Relaxed structures: Pb(001) on Ta2O5(100) (B-type pentoxide structure)

The metal film is strained to fit the substrate, and the learned potential PET-MAD placed it. DFT then relaxed the substrate's upper half and the film's two nearest planes, with the rest of the film rigid.

The strained film alone (36 Pb atoms), relaxed in r2SCAN+rVV10:
36
Lattice="4.8457 0 0 0 22.0489 0 0 0 33.0067" pbc="T T F"
Pb 1.169 11.806 19.647
Pb 0.578 16.716 19.648
Pb 2.298 1.94 19.677
Pb 4.55 4.313 19.678
Pb 1.734 6.885 19.669
Pb 4.045 9.178 19.651
Pb 3.466 14.084 19.659
Pb 2.885 19.027 19.664
Pb 0.094 21.574 19.678
Pb 2.066 4.363 22.014
Pb 4.22 6.794 22.022
Pb 1.52 9.276 22.003
Pb 3.678 11.697 21.995
Pb 0.962 14.191 21.994
Pb 3.099 16.629 21.995
Pb 0.406 19.105 22.017
Pb 2.56 21.542 22.004
Pb 4.734 1.925 22.061
Pb 2.308 1.928 24.818
Pb 4.461 4.378 24.818
Pb 1.769 6.828 24.818
Pb 3.923 9.278 24.818
Pb 1.231 11.728 24.818
Pb 3.384 14.178 24.818
Pb 0.692 16.628 24.818
Pb 2.846 19.078 24.818
Pb 0.154 21.527 24.818
Pb 4.73 1.928 27.295
Pb 2.038 4.378 27.295
Pb 4.192 6.828 27.295
Pb 1.5 9.278 27.295
Pb 3.654 11.728 27.295
Pb 0.961 14.178 27.295
Pb 3.115 16.628 27.295
Pb 0.423 19.078 27.295
Pb 2.577 21.527 27.295

The substrate's slab alone (80 O and 32 Ta atoms), relaxed in r2SCAN+rVV10:
112
Lattice="4.8457 0 0 0 22.0489 0 0 0 33.0067" pbc="T T F"
O 0.146 0.429 5.5
O 4.702 3.185 5.5
O 0.146 5.942 5.5
O 4.702 8.697 5.5
O 0.146 11.454 5.5
O 4.702 14.21 5.5
O 0.146 16.966 5.5
O 4.702 19.722 5.5
O 2.558 0.17 6.339
Ta 3.768 1.677 6.302
O 2.29 2.927 6.341
Ta 1.079 4.433 6.303
O 2.558 5.682 6.339
Ta 3.768 7.189 6.302
O 2.29 8.439 6.341
Ta 1.079 9.945 6.303
O 2.558 11.194 6.339
Ta 3.768 12.701 6.302
O 2.29 13.951 6.341
Ta 1.079 15.458 6.303
O 2.558 16.707 6.339
Ta 3.768 18.213 6.302
O 2.29 19.464 6.341
Ta 1.079 20.97 6.303
O 4.359 1.773 8.095
O 0.487 4.529 8.094
O 4.359 7.285 8.095
O 0.487 10.042 8.094
O 4.359 12.797 8.095
O 0.487 15.554 8.094
O 4.359 18.309 8.095
O 0.487 21.066 8.094
O 2.145 0.889 9.439
O 2.701 3.645 9.439
O 2.145 6.401 9.439
O 2.701 9.157 9.439
O 2.145 11.913 9.439
O 2.701 14.669 9.439
O 2.145 17.425 9.439
O 2.701 20.181 9.439
Ta 3.649 2.117 9.828
Ta 1.196 4.873 9.827
Ta 3.649 7.629 9.828
Ta 1.196 10.385 9.827
Ta 3.649 13.141 9.828
Ta 1.196 15.897 9.827
Ta 3.649 18.653 9.828
Ta 1.196 21.409 9.827
O 4.495 0.32 10.637
O 0.35 3.076 10.637
O 4.495 5.832 10.637
O 0.35 8.588 10.637
O 4.495 11.344 10.637
O 0.35 14.1 10.637
O 4.495 16.856 10.637
O 0.35 19.612 10.637
O 2.773 2.011 11.747
O 2.073 4.767 11.747
O 2.773 7.523 11.747
O 2.073 10.279 11.747
O 2.773 13.035 11.747
O 2.073 15.791 11.747
O 2.773 18.547 11.747
O 2.073 21.304 11.747
Ta 3.619 0.215 12.556
Ta 1.227 2.971 12.556
Ta 3.619 5.727 12.556
Ta 1.227 8.483 12.556
Ta 3.619 11.24 12.556
Ta 1.227 13.995 12.556
Ta 3.619 16.752 12.556
Ta 1.227 19.508 12.556
O 0.277 1.443 12.945
O 4.569 4.199 12.945
O 0.277 6.955 12.945
O 4.569 9.711 12.945
O 0.277 12.467 12.945
O 4.569 15.224 12.945
O 0.277 17.98 12.945
O 4.569 20.736 12.945
O 2.909 0.555 14.289
O 1.937 3.311 14.288
O 2.909 6.067 14.289
O 1.937 8.824 14.288
O 2.909 11.58 14.289
O 1.937 14.336 14.288
O 2.909 17.092 14.289
O 1.937 19.848 14.288
O 4.713 2.155 16.042
O 0.135 4.912 16.042
O 4.713 7.668 16.042
O 0.135 10.424 16.042
O 4.713 13.18 16.042
O 0.135 15.937 16.042
O 4.713 18.692 16.042
O 0.135 21.449 16.042
Ta 3.502 0.65 16.079
Ta 1.345 3.406 16.079
Ta 3.502 6.162 16.079
Ta 1.345 8.918 16.079
Ta 3.502 11.674 16.079
Ta 1.345 14.431 16.079
Ta 3.502 17.186 16.079
Ta 1.345 19.943 16.079
O 2.28 1.897 16.882
O 2.569 4.653 16.882
O 2.28 7.409 16.882
O 2.569 10.165 16.882
O 2.28 12.921 16.882
O 2.569 15.677 16.882
O 2.28 18.434 16.882
O 2.569 21.189 16.882

The strained film alone (36 Pb atoms), relaxed in r2SCAN+rVV10:
36
Lattice="4.8457 0 0 0 22.0489 0 0 0 33.0067" pbc="T T F"
Pb 2.261 1.966 18.973
Pb 4.414 4.416 18.973
Pb 1.722 6.866 18.973
Pb 3.876 9.316 18.973
Pb 1.184 11.766 18.973
Pb 3.338 14.216 18.973
Pb 0.646 16.665 18.973
Pb 2.799 19.115 18.973
Pb 0.107 21.565 18.973
Pb 4.683 1.966 21.318
Pb 1.991 4.416 21.317
Pb 4.144 6.865 21.317
Pb 1.452 9.315 21.318
Pb 3.606 11.765 21.317
Pb 0.914 14.215 21.317
Pb 3.068 16.665 21.318
Pb 0.376 19.115 21.318
Pb 2.529 21.565 21.318
Pb 2.26 1.97 24.135
Pb 4.414 4.42 24.135
Pb 1.722 6.87 24.135
Pb 3.875 9.32 24.135
Pb 1.183 11.77 24.135
Pb 3.337 14.22 24.135
Pb 0.645 16.669 24.135
Pb 2.798 19.119 24.135
Pb 0.106 21.569 24.135
Pb 4.683 1.97 26.612
Pb 1.991 4.42 26.612
Pb 4.144 6.87 26.612
Pb 1.452 9.32 26.612
Pb 3.606 11.77 26.612
Pb 0.914 14.22 26.612
Pb 3.068 16.669 26.612
Pb 0.375 19.119 26.612
Pb 2.529 21.569 26.612
